Relaxed structures: P63/mmc AuSn(10-11) on P43212 ZnP2(001)

5 cells of AuSn(10-11) on 6 of ZnP2(001), with [2-1-1-3] along [110]; the film is strained by +3.9% and +0.4% in the plane and −2.6% along its normal. The learned potential PET-MAD placed the film on the substrate, for up to three pairs of terminations. DFT then relaxed up to 6 Å on each side of the interface, with the rest of the substrate held and the rest of the film rigid, and the same atoms of each slab alone.

The interface (40 Au, 96 P, 40 Sn and 48 Zn atoms), relaxed in r2SCAN+rVV10:
224
Lattice="5.0366 5.0366 0 -15.1099 15.1099 0 0 0 43.2" pbc="T T F"
P -1.407 6.048 7.199
P 3.63 6.048 7.199
P -6.443 11.085 7.199
P -1.407 11.085 7.199
P -11.48 16.122 7.199
P -6.443 16.122 7.199
Zn -3.005 4.403 7.607
Zn 2.032 4.403 7.607
Zn -8.041 9.44 7.607
Zn -3.005 9.44 7.607
Zn -13.078 14.476 7.607
Zn -8.041 14.476 7.607
P -2.405 7.429 8.549
P 2.632 7.429 8.549
P -7.441 12.465 8.549
P -2.405 12.465 8.549
P -12.478 17.502 8.549
P -7.441 17.502 8.549
P 0.034 0.035 8.594
P -5.003 5.072 8.594
P 0.034 5.072 8.594
P -10.039 10.109 8.594
P -5.003 10.109 8.594
P -10.039 15.145 8.594
P 0.971 1.59 9.792
P -4.066 6.626 9.792
P 0.971 6.626 9.792
P -9.102 11.663 9.792
P -4.066 11.663 9.792
P -9.102 16.7 9.792
Zn -0.698 3.268 9.938
Zn -5.735 8.305 9.938
Zn -0.698 8.305 9.938
Zn -10.771 13.341 9.938
Zn -5.735 13.341 9.938
Zn -10.771 18.378 9.938
Zn -3.293 5.718 11.791
Zn 1.743 5.718 11.791
Zn -8.33 10.755 11.791
Zn -3.293 10.755 11.791
Zn -13.366 15.791 11.791
Zn -8.33 15.791 11.791
P -1.606 4.037 11.945
P 3.431 4.037 11.945
P -6.642 9.074 11.945
P -1.606 9.074 11.945
P -11.679 14.111 11.945
P -6.642 14.111 11.945
P -0.042 4.94 13.139
P -5.078 9.977 13.139
P -0.042 9.977 13.139
P -10.115 15.014 13.139
P -5.078 15.014 13.139
P -10.115 20.05 13.139
P -2.477 7.459 13.174
P 2.56 7.459 13.174
P -7.513 12.495 13.174
P -2.477 12.495 13.174
P -12.55 17.532 13.174
P -7.513 17.532 13.174
P -0.913 1.519 14.368
P -5.949 6.556 14.368
P -0.913 6.556 14.368
P -10.986 11.592 14.368
P -5.949 11.592 14.368
P -10.986 16.629 14.368
Zn 0.775 3.2 14.522
Zn -4.262 8.236 14.522
Zn 0.775 8.236 14.522
Zn -9.298 13.273 14.522
Zn -4.262 13.273 14.522
Zn -9.298 18.31 14.522
Zn -1.837 5.812 16.383
Zn 3.2 5.812 16.383
Zn -6.873 10.848 16.383
Zn -1.837 10.848 16.383
Zn -11.91 15.885 16.383
Zn -6.873 15.885 16.383
P -3.518 4.124 16.537
P 1.519 4.124 16.537
P -8.554 9.161 16.537
P -3.518 9.161 16.537
P -13.591 14.197 16.537
P -8.554 14.197 16.537
P 2.422 2.56 17.731
P -2.615 7.597 17.731
P 2.422 7.597 17.731
P -7.651 12.633 17.731
P -2.615 12.633 17.731
P -7.651 17.67 17.731
P -0.096 4.995 17.765
P 4.94 4.995 17.765
P -5.133 10.032 17.765
P -0.096 10.032 17.765
P -10.169 15.068 17.765
P -5.133 15.068 17.765
P -1.002 3.426 18.972
P -6.045 8.473 18.976
P -0.996 8.466 18.964
P -11.066 13.5 18.972
P -6.031 13.508 18.968
P -11.062 18.533 18.95
Zn 0.687 1.741 19.104
Zn -4.367 6.78 19.113
Zn 0.682 6.788 19.1
Zn -9.393 11.808 19.117
Zn -4.348 11.82 19.119
Zn -9.382 16.848 19.121
Zn 3.295 4.37 20.922
Zn -1.798 4.312 20.984
Zn -6.813 9.366 21.004
Zn -1.767 9.375 20.963
Zn -11.785 14.38 21.018
Zn -6.793 14.468 20.954
P -3.501 5.986 21.14
P 1.594 6.02 21.099
P -3.424 11.063 21.132
P -13.471 16.075 21.081
P -8.484 16.117 21.147
P -8.517 11.051 21.156
P 0.059 0.058 22.26
P 2.514 2.611 22.267
P 0.022 5.095 22.275
P -2.594 7.625 22.314
P -4.989 10.124 22.318
P -7.622 12.723 22.29
P -5.048 5.087 22.378
P -7.578 7.617 22.415
P 2.447 7.596 22.399
P -10.062 10.146 22.396
P -12.646 12.674 22.406
P -10.034 15.215 22.378
P 0.97 3.531 23.463
P 0.79 8.394 23.52
Zn -0.695 1.84 23.591
P -4.06 8.595 23.587
Zn -5.879 11.88 23.57
P -4.157 13.501 23.563
P -9.092 13.643 23.613
P -9.103 18.703 23.615
Zn -0.915 6.728 23.688
Zn -10.864 17.02 23.698
Zn -5.753 6.873 23.782
Zn -10.831 11.949 23.771
Sn -2.902 10.12 25.759
Au -8.24 14.572 25.796
Sn -11.361 14.001 25.864
Sn 1.808 4.081 26.007
Sn -2.279 6.305 26.032
Sn -7.058 11.938 26.009
Au -4.144 13.164 26.022
Au -11.999 16.75 26.046
Sn 0.119 1.131 26.066
Au -5.097 5.994 26.124
Sn 1.271 8.534 26.076
Au -0.949 3.837 26.169
Sn -5.655 15.48 26.152
Sn -9.218 17.151 26.225
Sn -6.452 8.407 26.302
Au 2.696 6.445 27.383
Au -1.219 8.578 27.451
Au -5.088 10.568 27.455
Au -9.369 12.581 27.555
Au -13.42 14.614 27.634
Sn -8.169 14.852 28.688
Sn -4.118 12.882 28.767
Sn -1.147 3.7 28.911
Sn -5.165 5.814 28.907
Au -2.314 6.351 28.899
Sn -12.204 16.898 28.883
Au -5.409 15.448 28.991
Au -9.388 17.43 29.037
Au 1.639 4.438 29.062
Au -6.326 8.447 29.088
Sn 4.451 4.964 29.243
Sn 0.481 7.006 29.248
Sn -3.457 8.997 29.207
Sn -7.512 11.043 29.195
Sn -11.593 13.076 29.242
Au 0.668 2.272 30.565
Au -3.361 4.287 30.565
Au -2.354 11.338 30.565
Au -6.383 13.352 30.565
Au -10.412 15.367 30.565
Sn 1.821 4.566 31.893
Sn -2.209 6.58 31.893
Sn -6.238 8.595 31.893
Sn -10.267 10.61 31.893
Sn -9.26 17.661 31.893
Au 4.652 5.206 32.1
Au 0.623 7.22 32.1
Au -3.407 9.235 32.1
Au -7.436 11.249 32.1
Au -11.465 13.264 32.1
Sn -1.599 2.769 32.227
Sn -0.592 9.82 32.227
Sn -4.621 11.835 32.227
Sn -8.651 13.85 32.227
Sn -12.68 15.864 32.227
Au -0.456 5.051 33.525
Au -4.486 7.066 33.525
Au -8.515 9.08 33.525
Au -7.508 16.131 33.525
Au -11.537 18.146 33.525
Sn -0.241 0.427 34.861
Sn 0.766 7.478 34.861
Sn -3.263 9.493 34.861
Sn -7.292 11.507 34.861
Sn -11.322 13.522 34.861
Au -1.477 2.999 35.122
Au -0.47 10.05 35.122
Au -4.499 12.065 35.122
Au -8.528 14.079 35.122
Au -12.558 16.094 35.122
Sn 1.266 3.449 35.352
Sn -2.763 5.463 35.352
Sn -6.792 7.478 35.352
Sn -5.785 14.529 35.352
Sn -9.814 16.544 35.352
Au 2.397 5.7 36.08
Au -1.632 7.715 36.08
Au -5.661 9.729 36.08
Au -9.691 11.744 36.08
Au -13.72 13.759 36.08

The strained slab of P63/mmc AuSn(10-11) alone (40 Au and 40 Sn atoms), relaxed in r2SCAN+rVV10:
80
Lattice="5.0366 5.0366 0 -15.1099 15.1099 0 0 0 24" pbc="T T F"
Sn 0.009 1.271 6.906
Sn 1.016 8.322 6.906
Sn -3.014 10.335 6.906
Sn -7.043 12.349 6.905
Sn -11.073 14.365 6.906
Au -1.151 3.974 7.147
Au -5.182 5.988 7.147
Au -4.175 13.039 7.147
Au -8.204 15.053 7.147
Au -12.231 17.069 7.147
Sn 1.556 4.349 7.17
Sn -2.475 6.364 7.171
Sn -6.505 8.378 7.171
Sn -5.497 15.43 7.17
Sn -9.524 17.444 7.17
Au -9.374 12.641 8.45
Au 2.715 6.598 8.45
Au -1.315 8.612 8.45
Au -5.344 10.626 8.45
Au -13.403 14.656 8.451
Sn -1.152 3.771 9.908
Sn -5.181 5.786 9.908
Sn -4.174 12.837 9.908
Sn -8.203 14.851 9.908
Sn -12.232 16.867 9.908
Au 1.644 4.401 10.017
Au -2.386 6.415 10.018
Au -6.415 8.43 10.018
Au -10.444 10.444 10.018
Au -9.437 17.495 10.017
Sn 4.487 5.039 10.162
Sn 0.458 7.054 10.161
Sn -3.571 9.068 10.161
Sn -7.601 11.083 10.161
Sn -11.63 13.097 10.161
Au 0.66 2.258 11.582
Au -3.369 4.273 11.582
Au -2.362 11.324 11.582
Au -6.391 13.339 11.582
Au -10.42 15.353 11.582
Sn 1.812 4.552 12.911
Sn -2.217 6.567 12.911
Sn -6.246 8.581 12.911
Sn -10.276 10.596 12.911
Sn -9.268 17.647 12.911
Au 4.644 5.192 13.118
Au 0.615 7.206 13.118
Au -3.415 9.221 13.118
Au -7.444 11.236 13.118
Au -11.473 13.25 13.118
Sn -1.608 2.755 13.245
Sn -0.6 9.806 13.245
Sn -4.63 11.821 13.245
Sn -8.659 13.836 13.245
Sn -12.688 15.85 13.245
Au -0.464 5.037 14.543
Au -4.494 7.052 14.543
Au -8.523 9.066 14.543
Au -7.516 16.117 14.543
Au -11.545 18.132 14.543
Sn -0.249 0.413 15.879
Sn 0.758 7.464 15.879
Sn -3.271 9.479 15.879
Sn -7.3 11.493 15.879
Sn -11.33 13.508 15.879
Au -1.486 2.985 16.14
Au -0.478 10.036 16.14
Au -4.507 12.051 16.14
Au -8.537 14.065 16.14
Au -12.566 16.08 16.14
Sn 1.258 3.435 16.37
Sn -2.771 5.45 16.37
Sn -6.801 7.464 16.37
Sn -5.793 14.515 16.37
Sn -9.823 16.53 16.37
Au 2.389 5.686 17.097
Au -1.64 7.701 17.097
Au -5.67 9.715 17.097
Au -9.699 11.73 17.097
Au -13.728 13.745 17.097

The interface (40 Au, 96 P, 40 Sn and 48 Zn atoms), relaxed in r2SCAN+rVV10:
224
Lattice="5.0366 5.0366 0 -15.1099 15.1099 0 0 0 43.2" pbc="T T F"
P -1.407 6.048 7.301
P 3.63 6.048 7.301
P -6.443 11.085 7.301
P -1.407 11.085 7.301
P -11.48 16.122 7.301
P -6.443 16.122 7.301
Zn -3.005 4.403 7.709
Zn 2.032 4.403 7.709
Zn -8.041 9.44 7.709
Zn -3.005 9.44 7.709
Zn -13.078 14.476 7.709
Zn -8.041 14.476 7.709
P 0.034 0.035 8.696
P -5.003 5.072 8.696
P 0.034 5.072 8.696
P -2.405 7.429 8.651
P 2.632 7.429 8.651
P -10.039 10.109 8.696
P -5.003 10.109 8.696
P -7.441 12.465 8.651
P -2.405 12.465 8.651
P -10.039 15.145 8.696
P -12.478 17.502 8.651
P -7.441 17.502 8.651
P 0.971 1.59 9.894
P -4.066 6.626 9.894
P 0.971 6.626 9.894
P -9.102 11.663 9.894
P -4.066 11.663 9.894
P -9.102 16.7 9.894
Zn -0.698 3.268 10.041
Zn -5.735 8.305 10.041
Zn -0.698 8.305 10.041
Zn -10.771 13.341 10.041
Zn -5.735 13.341 10.041
Zn -10.771 18.378 10.041
Zn -3.293 5.718 11.893
Zn 1.743 5.718 11.893
Zn -8.33 10.755 11.893
Zn -3.293 10.755 11.893
Zn -13.366 15.791 11.893
Zn -8.33 15.791 11.893
P -1.606 4.037 12.047
P 3.431 4.037 12.047
P -6.642 9.074 12.047
P -1.606 9.074 12.047
P -11.679 14.111 12.047
P -6.642 14.111 12.047
P -0.042 4.94 13.241
P -5.078 9.977 13.241
P -0.042 9.977 13.241
P -10.115 15.014 13.241
P -5.078 15.014 13.241
P -10.115 20.05 13.241
P -2.477 7.459 13.276
P 2.56 7.459 13.276
P -7.513 12.495 13.276
P -2.477 12.495 13.276
P -12.55 17.532 13.276
P -7.513 17.532 13.276
P -0.913 1.519 14.47
P -5.949 6.556 14.47
P -0.913 6.556 14.47
P -10.986 11.592 14.47
P -5.949 11.592 14.47
P -10.986 16.629 14.47
Zn 0.775 3.2 14.624
Zn -4.262 8.236 14.624
Zn 0.775 8.236 14.624
Zn -9.298 13.273 14.624
Zn -4.262 13.273 14.624
Zn -9.298 18.31 14.624
Zn -1.837 5.812 16.485
Zn 3.2 5.812 16.485
Zn -6.873 10.848 16.485
Zn -1.837 10.848 16.485
Zn -11.91 15.885 16.485
Zn -6.873 15.885 16.485
P -3.518 4.124 16.639
P 1.519 4.124 16.639
P -8.554 9.161 16.639
P -3.518 9.161 16.639
P -13.591 14.197 16.639
P -8.554 14.197 16.639
P 2.422 2.56 17.833
P -2.615 7.597 17.833
P 2.422 7.597 17.833
P -7.651 12.633 17.833
P -2.615 12.633 17.833
P -7.651 17.67 17.833
P -0.096 4.995 17.868
P 4.94 4.995 17.868
P -5.133 10.032 17.868
P -0.096 10.032 17.868
P -10.169 15.068 17.868
P -5.133 15.068 17.868
P -1.002 3.433 19.082
P -6.031 8.463 19.082
P -1.001 8.471 19.068
P -11.071 13.505 19.068
P -6.045 13.504 19.065
P -11.072 18.551 19.066
Zn 0.666 1.749 19.189
Zn -4.341 6.765 19.221
Zn 0.695 6.78 19.247
Zn -9.395 11.82 19.204
Zn -4.364 11.824 19.207
Zn -9.405 16.857 19.209
Zn -6.883 14.397 21.043
Zn 3.294 4.4 21.054
Zn -6.81 9.371 21.102
Zn -1.785 9.405 21.057
Zn -11.871 14.402 21.068
Zn -1.689 4.289 21.171
P -3.405 5.973 21.218
P -8.527 11.038 21.22
P -3.519 11.077 21.244
P -13.57 16.065 21.184
P -8.564 16.06 21.231
P 1.635 6.078 21.295
P 2.469 2.59 22.308
P -4.983 5.065 22.401
P -2.556 7.635 22.409
P -10.138 10.144 22.372
P -7.658 17.69 22.42
P 0.014 0.087 22.469
P 0.13 5.078 22.501
P -5.069 10.178 22.5
P -7.65 12.655 22.452
P -2.632 12.671 22.477
P -10.12 15.17 22.477
P -2.509 2.601 22.627
Zn -5.81 6.844 23.639
Zn -0.702 6.96 23.65
P -9.236 13.523 23.639
P -4.252 13.577 23.608
P 1.115 3.498 23.739
P -3.866 8.77 23.668
Zn -10.827 17.081 23.66
P -9.073 18.686 23.707
P 0.967 8.621 23.791
Zn -10.955 11.858 23.795
Zn -0.649 1.804 23.978
Zn -6.014 11.838 23.991
Au -8.206 9.739 25.317
Au 3.05 3.545 25.412
Au -4.697 7.715 25.677
Au -0.619 5.579 25.835
Au -7.504 16.767 25.862
Sn -8.545 14.346 26.077
Sn -1.649 3.258 26.434
Au -7.114 11.992 26.421
Au -0.447 0.79 26.459
Au 0.616 7.994 26.479
Sn -12.756 16.282 26.507
Sn -4.422 12.612 26.637
Sn -0.666 10.519 26.663
Au -11.216 13.978 26.713
Sn -9.576 18.345 26.741
Au -3.408 9.986 26.796
Sn -9.992 11.421 26.818
Sn 1.827 5.414 27.022
Sn -2.265 7.393 26.956
Sn -6.184 9.44 27.149
Au 0.664 2.896 28.189
Au -6.367 14.101 28.171
Au -3.424 4.916 28.278
Au -10.556 16.072 28.404
Au -2.351 12 28.491
Sn -7.508 11.829 29.429
Sn -0.527 0.638 29.461
Sn 0.481 7.711 29.512
Sn -11.614 13.703 29.527
Sn -3.556 9.677 29.623
Au -2.267 7.089 29.722
Au -10.316 11.189 29.653
Au -9.387 18.223 29.703
Au 1.652 5.13 29.78
Sn -1.126 4.428 29.879
Au -6.411 9.167 29.866
Sn -8.157 15.585 29.9
Sn -12.261 17.661 29.938
Sn -5.085 6.518 29.964
Sn -4.19 13.608 29.965
Au 2.75 7.243 31.25
Au -1.28 9.258 31.25
Au -5.309 11.272 31.25
Au -9.338 13.287 31.25
Au -13.368 15.302 31.25
Sn 1.606 4.983 32.642
Sn -2.423 6.998 32.642
Sn -6.453 9.012 32.642
Sn -10.482 11.027 32.642
Sn -9.474 18.078 32.642
Au -1.221 4.346 32.777
Au -5.251 6.361 32.777
Au -4.243 13.412 32.777
Au -8.273 15.427 32.777
Au -12.302 17.441 32.777
Sn -0.019 1.71 32.917
Sn 0.988 8.762 32.917
Sn -3.041 10.776 32.917
Sn -7.071 12.791 32.917
Sn -11.1 14.805 32.917
Au 3.872 4.483 34.342
Au -0.157 6.497 34.342
Au -4.187 8.512 34.342
Au -8.216 10.527 34.342
Au -12.245 12.541 34.342
Au 0.016 1.804 35.689
Sn -1.299 4.215 35.651
Sn -5.328 6.23 35.651
Au 1.023 8.856 35.689
Au -3.006 10.87 35.689
Au -7.036 12.885 35.689
Sn -4.321 13.281 35.651
Au -11.065 14.899 35.689
Sn -8.35 15.296 35.651
Sn -12.379 17.311 35.651
Sn 2.212 6.201 35.935
Sn -1.817 8.216 35.935
Sn -5.846 10.231 35.935
Sn -9.875 12.245 35.935
Sn -13.905 14.26 35.935

The strained slab of P63/mmc AuSn(10-11) alone (40 Au and 40 Sn atoms), relaxed in r2SCAN+rVV10:
80
Lattice="5.0366 5.0366 0 -15.1099 15.1099 0 0 0 24" pbc="T T F"
Au 3.404 3.516 7.03
Au -0.625 5.53 7.03
Au -4.654 7.545 7.03
Au -8.684 9.559 7.03
Au -7.676 16.611 7.03
Sn -1.705 3.239 7.587
Sn -0.698 10.29 7.587
Sn -4.727 12.305 7.587
Sn -8.756 14.319 7.587
Sn -12.786 16.334 7.587
Au -0.401 0.824 7.849
Au 0.606 7.875 7.849
Au -3.423 9.889 7.849
Au -7.452 11.904 7.849
Au -11.482 13.919 7.849
Sn 1.82 5.375 8.129
Sn -2.21 7.39 8.129
Sn -6.239 9.404 8.129
Sn -10.269 11.419 8.129
Sn -9.261 18.47 8.129
Au 0.548 2.924 9.436
Au -3.482 4.939 9.436
Au -2.475 11.99 9.436
Au -6.504 14.005 9.436
Au -10.533 16.019 9.436
Sn -0.526 0.621 10.757
Sn 0.482 7.672 10.757
Sn -3.548 9.687 10.757
Sn -7.577 11.701 10.757
Sn -11.606 13.716 10.757
Au 1.677 5.063 10.914
Au -2.352 7.077 10.914
Au -6.382 9.092 10.914
Au -10.411 11.107 10.914
Au -9.404 18.158 10.914
Sn -1.185 4.457 11.042
Sn -5.215 6.471 11.042
Sn -4.207 13.523 11.042
Sn -8.237 15.537 11.043
Sn -12.266 17.552 11.043
Au 2.74 7.199 12.422
Au -1.29 9.213 12.422
Au -5.319 11.228 12.422
Au -9.348 13.243 12.422
Au -13.378 15.257 12.422
Sn 1.596 4.939 13.815
Sn -2.433 6.953 13.815
Sn -6.463 8.968 13.815
Sn -10.492 10.983 13.815
Sn -9.485 18.034 13.815
Au -1.232 4.302 13.949
Au -5.261 6.316 13.949
Au -4.253 13.368 13.949
Au -8.283 15.382 13.949
Au -12.312 17.397 13.949
Sn -0.03 1.666 14.09
Sn 0.978 8.717 14.09
Sn -3.052 10.732 14.09
Sn -7.081 12.747 14.09
Sn -11.11 14.761 14.09
Au 3.862 4.439 15.514
Au -0.167 6.453 15.514
Au -4.197 8.468 15.514
Au -8.226 10.482 15.514
Au -12.255 12.497 15.514
Sn -1.309 4.171 16.823
Sn -5.338 6.186 16.823
Sn -4.331 13.237 16.823
Sn -8.36 15.252 16.823
Sn -12.389 17.266 16.823
Au 0.006 1.76 16.861
Au 1.013 8.811 16.861
Au -3.016 10.826 16.861
Au -7.046 12.841 16.861
Au -11.075 14.855 16.861
Sn 2.202 6.157 17.108
Sn -1.827 8.172 17.108
Sn -5.856 10.186 17.108
Sn -9.886 12.201 17.108
Sn -13.915 14.216 17.108
